Relaxed structures: P63/m Si3N4(0001) on R-3m RbLaS2(0001)

2 cells of Si3N4(0001) on 6 of RbLaS2(0001), with [11-20] along [1-100]; the film is strained by −2.1% and −2.1% in the plane and +1.1% along its normal. The learned potential PET-MAD placed the film on the substrate, for up to three pairs of terminations. DFT then relaxed up to 6 Å on each side of the interface, with the rest of the substrate held and the rest of the film rigid, and the same atoms of each slab alone.

The interface (18 La, 104 N, 18 Rb, 36 S and 78 Si atoms), relaxed in r2SCAN+rVV10:
254
Lattice="-6.4429 -3.7198 0 6.4429 -11.1595 0 0 0 56" pbc="T T F"
Rb 2.11 -11.18 6.539
Rb -0.037 -7.46 6.539
Rb -2.185 -3.741 6.539
S 4.257 -12.418 8.491
S 2.11 -8.699 8.491
S -0.038 -4.979 8.491
S 0.02 -12.386 8.553
S -2.128 -8.666 8.553
S -4.275 -4.946 8.553
La 4.307 -9.912 9.998
La 2.159 -6.192 9.998
La 0.011 -2.472 9.998
La 2.123 -13.649 10.082
La -0.025 -9.93 10.082
La -2.172 -6.21 10.082
S 6.415 -11.174 11.566
S 2.17 -11.144 11.573
S 4.267 -7.454 11.566
S 0.022 -7.424 11.573
S -2.126 -3.704 11.573
S 2.119 -3.734 11.566
Rb 0 -12.399 13.807
Rb -2.148 -8.68 13.807
Rb 2.148 -8.68 13.807
Rb -4.295 -4.96 13.807
Rb 0 -4.96 13.807
Rb -2.148 -1.24 13.807
S 0 -9.919 16.083
S 4.295 -9.919 16.083
S -2.148 -6.2 16.083
S 2.148 -6.2 16.083
S -4.295 -2.48 16.083
S 0 -2.48 16.083
La 2.148 -11.159 17.61
La 0 -7.44 17.61
La 4.295 -7.44 17.61
La -2.148 -3.72 17.61
La 2.148 -3.72 17.61
La 0 0 17.61
S 0 -12.399 19.137
S -2.148 -8.68 19.137
S 2.148 -8.68 19.137
S -4.295 -4.96 19.137
S 0 -4.96 19.137
S -2.148 -1.24 19.137
Rb 0 -9.919 21.413
Rb 4.295 -9.919 21.413
Rb -2.148 -6.2 21.413
Rb 2.148 -6.2 21.413
Rb -4.295 -2.48 21.413
Rb 0 -2.48 21.413
S 0.009 -7.421 23.63
S -2.075 -11.154 23.658
S 2.15 -11.209 23.677
S -4.266 -7.376 23.685
S -6.418 -3.726 23.741
S -2.191 -3.715 23.702
La 2.201 -8.684 25.111
La -2.124 -8.664 25.195
La 0.017 -4.914 25.158
La -0.003 -12.424 25.295
La -4.316 -4.962 25.341
La -2.135 -1.244 25.263
S 2.185 -6.19 26.547
S 0.068 -9.894 26.675
S 4.245 -9.923 26.713
S -2.086 -6.168 26.739
S 2.178 -13.618 26.844
S -0.037 -2.524 26.77
Rb 0.189 -7.389 28.489
Rb 2.114 -11.088 28.874
Rb -2.162 -3.769 29.038
N 6.301 -11.219 31.304
N -0.176 -7.507 31.362
N 2.277 -13.458 31.511
N -0.108 -10.32 31.535
N 3.806 -9.865 31.538
N -2.623 -6.126 31.53
N 2.244 -6.06 31.55
N -0.161 -2.885 31.526
Si 0.802 -8.979 31.663
Si 0.691 -13.494 31.778
Si 4.647 -11.196 31.813
Si -1.831 -7.498 31.812
Si 0.674 -6.093 31.845
Si 0.655 -1.528 31.769
Si -0.614 -11.026 32.966
Si 3.439 -9.062 32.983
N 4.136 -7.509 33.021
Si 3.123 -6.139 32.982
Si -3.004 -5.347 32.977
N -2.325 -3.78 33.003
Si -0.627 -3.598 32.987
Si -3.313 -2.391 32.975
N -0.002 -12.656 33.066
N 4.243 -12.233 33.083
N 1.747 -8.789 33.088
N -2.242 -8.511 33.09
N -0.013 -5.205 33.103
N -4.712 -5.072 33.062
N 2.218 -13.501 34.495
N 6.283 -11.214 34.535
N -0.121 -10.276 34.5
N 3.853 -9.876 34.511
Si 0.849 -8.872 34.546
N -0.171 -7.496 34.542
N -2.605 -6.155 34.506
N 2.215 -6.074 34.512
N -0.123 -2.833 34.504
Si 0.515 -13.364 34.559
Si 4.587 -11.412 34.57
Si -1.865 -7.698 34.567
Si 0.515 -5.936 34.58
Si -5.595 -5.151 34.556
N 0.06 -12.566 36.005
N 4.125 -12.222 36.006
Si -0.624 -10.995 35.982
Si 3.469 -9.073 35.988
N 1.771 -8.872 36.002
N -2.326 -8.499 36.008
N 4.131 -7.505 35.997
Si 3.098 -6.154 35.989
Si -2.971 -5.354 35.989
N -4.67 -5.15 36
N 0.053 -5.123 36.013
N -2.315 -3.782 35.988
Si -0.627 -3.555 35.989
Si -3.347 -2.429 35.984
N 2.189 -13.554 37.465
Si 0.49 -13.361 37.465
Si 4.592 -11.447 37.464
N 6.277 -11.212 37.464
N -0.146 -10.221 37.465
N 3.895 -9.884 37.465
Si 0.87 -8.844 37.464
Si -1.851 -7.727 37.464
N -0.165 -7.492 37.464
N -2.548 -6.164 37.465
N 2.189 -6.114 37.465
Si 0.49 -5.921 37.465
Si -5.573 -5.124 37.464
N -0.146 -2.781 37.465
N 0.071 -12.554 38.932
N 4.114 -12.218 38.931
Si -0.628 -10.993 38.932
Si 3.476 -9.078 38.932
N 1.776 -8.882 38.931
N -2.329 -8.499 38.931
N 4.129 -7.505 38.933
Si 3.097 -6.152 38.933
Si -2.967 -5.359 38.932
N -4.666 -5.162 38.931
N 0.071 -5.114 38.932
N -2.314 -3.786 38.933
Si -0.628 -3.554 38.932
Si -3.346 -2.433 38.933
N 2.189 -13.554 40.4
Si 0.49 -13.361 40.4
Si 4.592 -11.447 40.399
N 6.277 -11.212 40.399
N -0.146 -10.221 40.4
N 3.895 -9.884 40.4
Si 0.87 -8.844 40.399
Si -1.851 -7.727 40.399
N -0.165 -7.492 40.399
N -2.548 -6.164 40.4
N 2.189 -6.114 40.4
Si 0.49 -5.921 40.4
Si -5.573 -5.124 40.399
N -0.146 -2.781 40.4
N 0.071 -12.554 41.867
N 4.114 -12.218 41.866
Si -0.628 -10.993 41.867
Si 3.476 -9.078 41.867
N 1.776 -8.882 41.866
N -2.329 -8.499 41.866
N 4.129 -7.505 41.868
Si 3.097 -6.152 41.868
Si -2.967 -5.359 41.867
N -4.666 -5.162 41.866
N 0.071 -5.114 41.867
N -2.314 -3.786 41.868
Si -0.628 -3.554 41.867
Si -3.346 -2.433 41.868
N 2.189 -13.554 43.335
Si 0.49 -13.361 43.335
Si 4.592 -11.447 43.334
N 6.277 -11.212 43.334
N -0.146 -10.221 43.335
N 3.895 -9.884 43.334
Si 0.87 -8.844 43.334
Si -1.851 -7.727 43.334
N -0.165 -7.492 43.334
N -2.548 -6.164 43.334
N 2.189 -6.114 43.335
Si 0.49 -5.921 43.335
Si -5.573 -5.124 43.334
N -0.146 -2.781 43.335
N 0.054 -12.567 44.789
N 4.123 -12.218 44.79
Si -0.626 -10.999 44.807
Si 3.473 -9.071 44.805
N 1.775 -8.866 44.789
N -2.32 -8.499 44.79
N 4.131 -7.501 44.804
Si 3.1 -6.149 44.808
Si -2.97 -5.352 44.805
N -4.668 -5.146 44.789
N 0.054 -5.128 44.789
N -2.312 -3.781 44.804
Si -0.626 -3.559 44.807
Si -3.343 -2.429 44.808
Si 0.519 -13.369 46.226
Si 4.577 -11.41 46.227
Si 0.85 -8.873 46.227
Si -1.866 -7.69 46.227
Si 0.519 -5.929 46.226
Si -5.593 -5.153 46.227
N 2.22 -13.492 46.288
N 6.277 -11.216 46.257
N -0.108 -10.284 46.289
N 3.833 -9.875 46.288
N -0.166 -7.496 46.257
N -2.61 -6.155 46.288
N 2.22 -6.053 46.288
N -0.108 -2.845 46.289
N -0.031 -12.665 47.712
N 4.238 -12.233 47.713
N 1.733 -8.753 47.714
N -2.205 -8.513 47.713
N -0.031 -5.225 47.712
N -4.71 -5.033 47.714
Si -0.624 -11.038 47.815
Si 3.439 -9.052 47.815
N 4.128 -7.497 47.752
Si 3.128 -6.122 47.816
Si -3.004 -5.332 47.815
N -2.314 -3.777 47.752
Si -0.624 -3.598 47.815
Si -3.315 -2.403 47.816
Si 0.694 -13.513 48.979
Si 4.613 -11.184 48.981
Si 0.641 -8.959 48.982
Si -1.83 -7.465 48.981
Si 0.694 -6.073 48.979
Si 0.641 -1.519 48.982
N 2.266 -13.479 49.252
N -0.126 -10.332 49.253
N 3.808 -9.833 49.254
N -2.635 -6.113 49.254
N 2.266 -6.04 49.252
N -0.125 -2.893 49.253
N 6.278 -11.22 49.473
N -0.165 -7.5 49.473

The strained slab of P63/m Si3N4(0001) alone (104 N and 78 Si atoms), relaxed in r2SCAN+rVV10:
182
Lattice="-6.4429 -3.7198 0 6.4429 -11.1595 0 0 0 32" pbc="T T F"
N 6.331 -11.203 6.904
N -0.112 -7.483 6.904
N 2.313 -13.469 7.14
N -0.068 -10.309 7.139
N 3.862 -9.828 7.14
N -2.581 -6.109 7.14
N 2.313 -6.03 7.139
N -0.068 -2.87 7.14
Si 0.736 -13.49 7.396
Si 4.666 -11.185 7.395
Si 0.704 -8.935 7.394
Si -1.777 -7.465 7.394
Si 0.736 -6.05 7.396
Si 0.705 -1.495 7.395
Si -0.566 -11.022 8.578
Si 3.492 -9.04 8.579
N 4.183 -7.483 8.629
Si 3.18 -6.107 8.578
Si -2.95 -5.321 8.579
N -2.26 -3.764 8.629
Si -0.567 -3.582 8.578
Si -3.263 -2.387 8.578
N 0.039 -12.643 8.679
N 4.282 -12.213 8.677
N 1.786 -8.753 8.677
N -2.161 -8.494 8.677
N 0.039 -5.203 8.679
N -4.656 -5.033 8.678
N 2.272 -13.486 10.107
N 6.331 -11.202 10.138
N -0.061 -10.264 10.106
N 3.893 -9.859 10.107
N -0.112 -7.482 10.138
N -2.55 -6.14 10.107
N 2.272 -6.046 10.107
N -0.061 -2.824 10.106
Si 0.571 -13.355 10.164
Si 4.634 -11.397 10.163
Si 0.903 -8.856 10.163
Si -1.809 -7.677 10.163
Si 0.571 -5.916 10.164
Si -5.54 -5.136 10.163
N 0.107 -12.553 11.607
N 4.178 -12.204 11.605
Si -0.572 -10.983 11.588
Si 3.527 -9.058 11.588
N 1.828 -8.852 11.606
N -2.265 -8.484 11.604
N 4.184 -7.487 11.594
Si 3.152 -6.134 11.587
Si -2.916 -5.338 11.588
N -4.615 -5.132 11.606
N 0.108 -5.114 11.607
N -2.259 -3.767 11.594
Si -0.572 -3.543 11.588
Si -3.291 -2.414 11.587
N 2.243 -13.539 13.066
Si 0.543 -13.346 13.065
Si 4.646 -11.431 13.064
N 6.331 -11.196 13.065
N -0.092 -10.206 13.065
N 3.948 -9.869 13.065
Si 0.923 -8.829 13.064
Si -1.797 -7.712 13.064
N -0.112 -7.476 13.065
N -2.494 -6.149 13.065
N 2.243 -6.099 13.066
Si 0.544 -5.906 13.065
Si -5.52 -5.109 13.064
N -0.092 -2.766 13.065
N 0.125 -12.538 14.533
N 4.167 -12.203 14.531
Si -0.574 -10.978 14.533
Si 3.53 -9.063 14.532
N 1.83 -8.866 14.532
N -2.276 -8.483 14.531
N 4.183 -7.49 14.533
Si 3.15 -6.137 14.533
Si -2.913 -5.343 14.532
N -4.613 -5.146 14.532
N 0.125 -5.099 14.533
N -2.26 -3.77 14.533
Si -0.574 -3.538 14.533
Si -3.293 -2.417 14.533
N 2.243 -13.539 16.001
Si 0.543 -13.346 16
Si 4.646 -11.431 15.999
N 6.331 -11.196 16
N -0.092 -10.206 16
N 3.948 -9.869 16
Si 0.923 -8.829 15.999
Si -1.797 -7.712 15.999
N -0.112 -7.476 16
N -2.494 -6.149 16
N 2.243 -6.099 16.001
Si 0.544 -5.906 16
Si -5.52 -5.109 15.999
N -0.092 -2.766 16
N 0.125 -12.538 17.468
N 4.167 -12.203 17.466
Si -0.574 -10.978 17.468
Si 3.53 -9.063 17.467
N 1.83 -8.866 17.467
N -2.276 -8.483 17.466
N 4.183 -7.49 17.468
Si 3.15 -6.137 17.468
Si -2.913 -5.343 17.467
N -4.613 -5.146 17.467
N 0.125 -5.099 17.468
N -2.26 -3.77 17.468
Si -0.574 -3.538 17.468
Si -3.293 -2.417 17.468
N 2.243 -13.539 18.936
Si 0.543 -13.346 18.935
Si 4.646 -11.431 18.934
N 6.331 -11.196 18.934
N -0.092 -10.206 18.935
N 3.948 -9.869 18.935
Si 0.923 -8.829 18.934
Si -1.797 -7.712 18.934
N -0.112 -7.476 18.934
N -2.494 -6.149 18.935
N 2.243 -6.099 18.936
Si 0.544 -5.906 18.935
Si -5.52 -5.109 18.934
N -0.092 -2.766 18.935
N 0.107 -12.552 20.389
N 4.176 -12.203 20.391
Si -0.572 -10.984 20.407
Si 3.527 -9.056 20.406
N 1.828 -8.851 20.39
N -2.267 -8.483 20.391
N 4.184 -7.486 20.405
Si 3.153 -6.133 20.409
Si -2.916 -5.336 20.406
N -4.614 -5.131 20.39
N 0.107 -5.112 20.389
N -2.259 -3.766 20.405
Si -0.572 -3.544 20.407
Si -3.29 -2.414 20.409
Si 0.573 -13.353 21.827
Si 4.63 -11.394 21.827
Si 0.903 -8.858 21.828
Si -1.813 -7.675 21.827
Si 0.573 -5.914 21.827
Si -5.539 -5.138 21.828
N 2.274 -13.477 21.889
N 6.33 -11.201 21.857
N -0.055 -10.269 21.889
N 3.887 -9.859 21.889
N -0.113 -7.481 21.857
N -2.556 -6.139 21.889
N 2.274 -6.037 21.889
N -0.054 -2.829 21.889
N 0.023 -12.65 23.313
N 4.292 -12.218 23.314
N 1.787 -8.738 23.314
N -2.151 -8.498 23.314
N 0.023 -5.21 23.313
N -4.656 -5.018 23.314
Si -0.57 -11.023 23.415
Si 3.493 -9.037 23.415
N 4.182 -7.482 23.353
Si 3.182 -6.107 23.416
Si -2.95 -5.317 23.415
N -2.261 -3.762 23.353
Si -0.57 -3.583 23.415
Si -3.261 -2.387 23.416
Si 0.748 -13.497 24.58
Si 4.666 -11.169 24.582
Si 0.695 -8.944 24.583
Si -1.777 -7.449 24.582
Si 0.748 -6.058 24.58
Si 0.695 -1.504 24.583
N 2.319 -13.464 24.853
N -0.072 -10.317 24.854
N 3.861 -9.818 24.855
N -2.582 -6.098 24.855
N 2.32 -6.024 24.853
N -0.072 -2.878 24.854
N 6.331 -11.204 25.073
N -0.112 -7.484 25.073
